Relaxed surfaces of MgBeSiO4 (Pnma)

Miller indices refer to the conventional cell with roughly a = 9.8 Å, b = 5.5 Å, c = 4.8 Å. A slab's termination, or an adsorbate's site, needn't be the most stable one. Unless it was free, the lattice is the bulk crystal's, which may come from another functional.

A (100) slab (4 Be, 4 Mg, 16 O and 4 Si atoms), relaxed in r2SCAN:
28
Lattice="4.8141 0 0 0 5.5425 0 0 0 24.1728" pbc="T T F"
O 3.354 2.794 7.927
O 3.354 5.52 7.927
Be 2.672 4.157 8.066
O 1.162 1.386 8.644
Si 2.754 1.386 8.557
O 1.463 4.157 9.138
Mg 0.046 0.036 9.519
Mg 0.046 2.735 9.519
O 3.525 1.386 10.018
Si 2.101 4.157 10.69
O 3.745 4.157 10.694
O 1.412 2.803 11.264
O 1.412 5.511 11.264
Be 1.826 1.386 11.85
Be 4.233 4.157 12.322
O 3.819 0.031 12.908
O 3.819 2.74 12.908
O 1.338 1.386 13.479
Si 4.508 1.386 13.483
O 1.118 4.157 14.154
Mg 2.453 2.807 14.654
Mg 2.453 5.506 14.654
O 3.87 1.386 15.035
O 3.569 4.157 15.529
Si 0.347 4.157 15.616
Be 0.265 1.386 16.107
O 0.946 0.023 16.246
O 0.946 2.749 16.246
